Relaxed surfaces of CODy2 (R-3m)

Miller indices refer to the conventional cell with roughly a = 3.5 Å, c = 17.2 Å. A slab's termination, or an adsorbate's site, needn't be the most stable one. Unless it was free, the lattice is the bulk crystal's, which may come from another functional.

A (10-14) slab (6 C, 12 Dy and 6 O atoms), relaxed in r2SCAN:
24
Lattice="3.5142 0 0 0 6.9846 0 0 0 27.7769" pbc="T T F"
O 1.757 1.741 7.831
Dy 0 3.53 7.767
C 1.757 5.173 7.803
Dy 0 6.915 7.761
O 0 3.471 10.1
Dy 1.757 1.697 10.184
Dy 1.757 5.268 10.158
C 0 6.976 10.162
Dy 0 0.057 12.615
C 1.757 1.771 12.66
Dy 0 3.478 12.689
O 1.757 5.258 12.653
O 0 0.046 15.124
Dy 1.757 1.827 15.088
C 0 3.533 15.117
Dy 1.757 5.247 15.162
Dy 0 0.036 17.619
Dy 0 3.607 17.593
C 1.757 5.313 17.615
O 1.757 1.834 17.677
O 0 3.563 19.945
C 0 0.132 19.974
Dy 1.757 1.774 20.01
Dy 1.757 5.374 20.016

A (10-17) slab (14 C, 28 Dy and 14 O atoms), relaxed in r2SCAN:
56
Lattice="7.0284 0 0 -1.7571 9.0965 0 0 0 28.6539" pbc="T T F"
O 0.003 4.941 7.922
Dy 1.639 3.491 8.197
Dy 5.395 3.489 8.196
C 0.005 1.903 8.746
C 3.511 1.913 8.721
Dy 1.773 0.318 9.164
Dy 5.264 0.323 9.193
O 1.788 7.806 9.699
O 5.239 7.794 9.702
Dy -0.004 5.984 9.87
Dy 3.517 6.097 10.154
C 1.763 4.357 10.477
C 5.265 4.354 10.467
Dy 3.517 2.732 10.927
Dy -0.001 2.699 11.007
O 1.749 0.926 11.396
O 5.283 0.974 11.431
Dy 1.73 8.361 11.997
Dy 5.299 8.359 11.99
C 3.513 6.693 12.4
C 0.003 6.723 12.483
Dy 1.738 5.063 12.824
Dy 5.288 5.065 12.846
O -0.002 3.362 13.329
O 3.519 3.356 13.39
Dy 5.262 1.646 13.886
Dy 1.767 1.677 13.907
C 3.533 0 14.326
C 7.009 0 14.328
Dy -0.01 7.419 14.747
Dy 3.524 7.45 14.768
O 1.759 5.735 15.325
O 5.266 5.741 15.264
Dy 0.019 4.033 15.83
Dy 3.497 4.032 15.808
C 1.754 2.374 16.17
C 5.272 2.404 16.254
Dy 0.027 0.735 16.657
Dy 3.486 0.737 16.664
O 3.502 8.123 17.223
O 0.008 8.17 17.258
Dy 1.759 6.397 17.647
Dy 5.268 6.364 17.727
C -0.006 4.74 18.177
C 3.521 4.742 18.187
Dy 5.269 3 18.5
Dy 1.761 3.112 18.783
O -0.031 1.291 18.954
O 3.546 1.303 18.952
Dy -0.016 8.778 19.49
Dy 3.521 8.774 19.461
C 1.752 7.194 19.908
C 5.275 7.184 19.933
Dy 0.118 5.605 20.457
Dy 3.391 5.607 20.458
O 1.755 4.156 20.732

A (1 0 -1 10) slab (7 C, 14 Dy and 7 O atoms), relaxed in r2SCAN:
28
Lattice="3.5142 0 0 0 11.6289 0 0 0 25.6772" pbc="T T F"
Dy 0 5.988 7.782
C 1.757 4.639 8.474
O 0 10.322 8.721
Dy 1.757 9.07 9.105
Dy 0 3.115 9.29
C 0 7.231 9.752
O 1.757 1.709 9.982
Dy 0 11.585 10.508
Dy 1.757 5.85 10.612
O 0 4.139 11.338
C 1.757 9.961 11.322
Dy 0 8.484 12.014
Dy 1.757 2.544 12.212
C 0 1.009 12.839
O 1.757 6.824 12.839
Dy 1.757 11.103 13.466
Dy 0 5.164 13.663
O 0 9.508 14.339
C 1.757 3.686 14.355
Dy 1.757 7.797 15.065
Dy 0 2.062 15.169
O 1.757 0.309 15.696
C 0 6.416 15.926
Dy 0 10.532 16.387
Dy 1.757 4.577 16.573
O 0 3.325 16.956
C 1.757 9.008 17.204
Dy 0 7.659 17.896
